Relaxed surfaces of La2Pt6Si (R-3m)

Miller indices refer to the conventional cell with roughly a = 5.8 Å, c = 16.7 Å. A slab's termination, or an adsorbate's site, needn't be the most stable one. Unless it was free, the lattice is the bulk crystal's, which may come from another functional.

A (0001) slab (6 La, 18 Pt and 3 Si atoms), relaxed in LDA:
27
Lattice="5.6675 0 0 -2.8338 4.9082 0 0 0 30.75" pbc="T T F"
Pt 0 1.682 7.912
Pt -1.377 4.067 7.912
Pt 1.377 4.067 7.912
La 2.834 1.636 8.626
Si 0 0 9.62
La 0 3.272 10.603
Pt 1.43 0.826 11.363
Pt 4.237 0.826 11.363
Pt 2.834 3.256 11.363
Pt 2.834 0.012 13.614
Pt 1.427 2.448 13.614
Pt 4.24 2.448 13.614
La 0 0 14.337
Si 0 3.272 15.375
La 2.834 1.636 16.413
Pt 0 1.624 17.136
Pt -1.427 4.096 17.136
Pt 1.427 4.096 17.136
Pt 1.403 0.81 19.387
Pt 4.264 0.81 19.387
Pt 2.834 3.288 19.387
La 0 3.272 20.147
Si 2.834 1.636 21.13
La 0 0 22.124
Pt -1.377 2.477 22.838
Pt 1.377 2.477 22.838
Pt 0 4.862 22.838

A (10-17) slab (10 La, 30 Pt and 5 Si atoms), relaxed in LDA:
45
Lattice="5.6675 0 0 -2.8338 12.8302 0 0 0 28.3945" pbc="T T F"
Pt -1.357 12.736 8.096
Pt 1.357 12.736 8.096
Pt 0 2.243 9.078
La 2.834 1.849 9.632
Si 2.834 12.769 9.873
La 0 10.763 9.988
Pt 1.376 4.383 10.091
Pt 4.291 4.383 10.091
Pt 2.834 10.624 10.943
Pt 2.834 6.625 11.193
La 0 6.239 11.832
Pt -1.363 12.794 11.75
Pt 1.363 12.794 11.75
Si 2.834 4.386 11.983
La 0 2.473 12.144
Pt -1.431 8.758 12.199
Pt 1.431 8.758 12.199
Pt 2.834 2.137 12.845
Pt 0 10.998 13.354
Pt 1.406 4.327 13.922
Pt 4.262 4.327 13.922
La 2.834 10.678 14.05
Si 0 8.762 14.197
La 2.834 6.847 14.344
Pt 1.428 0.368 14.472
Pt 4.239 0.368 14.472
Pt 0 6.527 15.04
Pt 0 2.557 15.549
Pt -1.431 8.766 16.195
Pt 1.431 8.766 16.195
La 2.834 2.222 16.25
Si 0 0.309 16.412
Pt 1.363 4.731 16.644
Pt 4.305 4.731 16.644
La 0 11.286 16.562
Pt 2.834 10.9 17.202
Pt 2.834 6.901 17.451
Pt 1.458 0.312 18.304
Pt 4.21 0.312 18.304
La 0 6.762 18.407
Si 2.834 4.756 18.522
La 0 2.846 18.762
Pt 2.834 2.451 19.317
Pt 1.357 4.789 20.298
Pt 4.31 4.789 20.298

A (20-25) slab (12 La, 36 Pt and 6 Si atoms), relaxed in LDA:
54
Lattice="5.6675 0 0 -2.8338 14.168 0 0 0 29.0478" pbc="T T F"
Pt 1.482 0.491 7.986
Pt 4.186 0.491 7.986
La 0 12.046 8.844
Pt 2.834 11.523 9.65
Si 2.834 13.927 9.593
Pt 0 2.187 9.887
Pt -1.455 9.291 9.897
Pt 1.455 9.291 9.897
La 2.834 1.571 10.212
La 2.834 6.548 10.724
Pt -1.368 13.136 11.314
Pt 1.368 13.136 11.314
Pt 0 6.059 11.469
Si 0 8.454 11.548
Pt 1.393 3.786 11.632
Pt 4.274 3.786 11.632
Pt 0 10.833 11.941
La 2.834 10.191 12.342
La 0 1.066 12.722
Pt 2.834 0.423 13.233
Pt -1.463 7.594 13.242
Pt 1.463 7.594 13.242
Si 2.834 2.847 13.376
Pt 2.834 5.236 13.677
Pt -1.407 12.255 13.932
Pt 1.407 12.255 13.932
La 0 4.601 14.166
La 0 9.568 14.882
Pt 1.407 1.914 15.116
Pt 4.26 1.914 15.116
Pt 2.834 8.933 15.371
Si 2.834 11.322 15.672
Pt 1.463 6.575 15.806
Pt 4.204 6.575 15.806
Pt 2.834 13.746 15.815
La 0 13.103 16.325
La 2.834 3.977 16.706
Pt 0 3.335 17.107
Pt -1.393 10.383 17.415
Pt 1.393 10.383 17.415
Si 0 5.715 17.5
Pt 0 8.11 17.579
Pt 1.368 1.033 17.734
Pt 4.299 1.033 17.734
La 2.834 7.621 18.324
La 2.834 12.598 18.836
Pt 1.455 4.878 19.151
Pt 4.212 4.878 19.151
Pt 0 11.982 19.161
Pt 2.834 2.646 19.398
Si 2.834 0.242 19.455
La 0 2.122 20.204
Pt -1.482 13.678 21.061
Pt 1.482 13.678 21.061
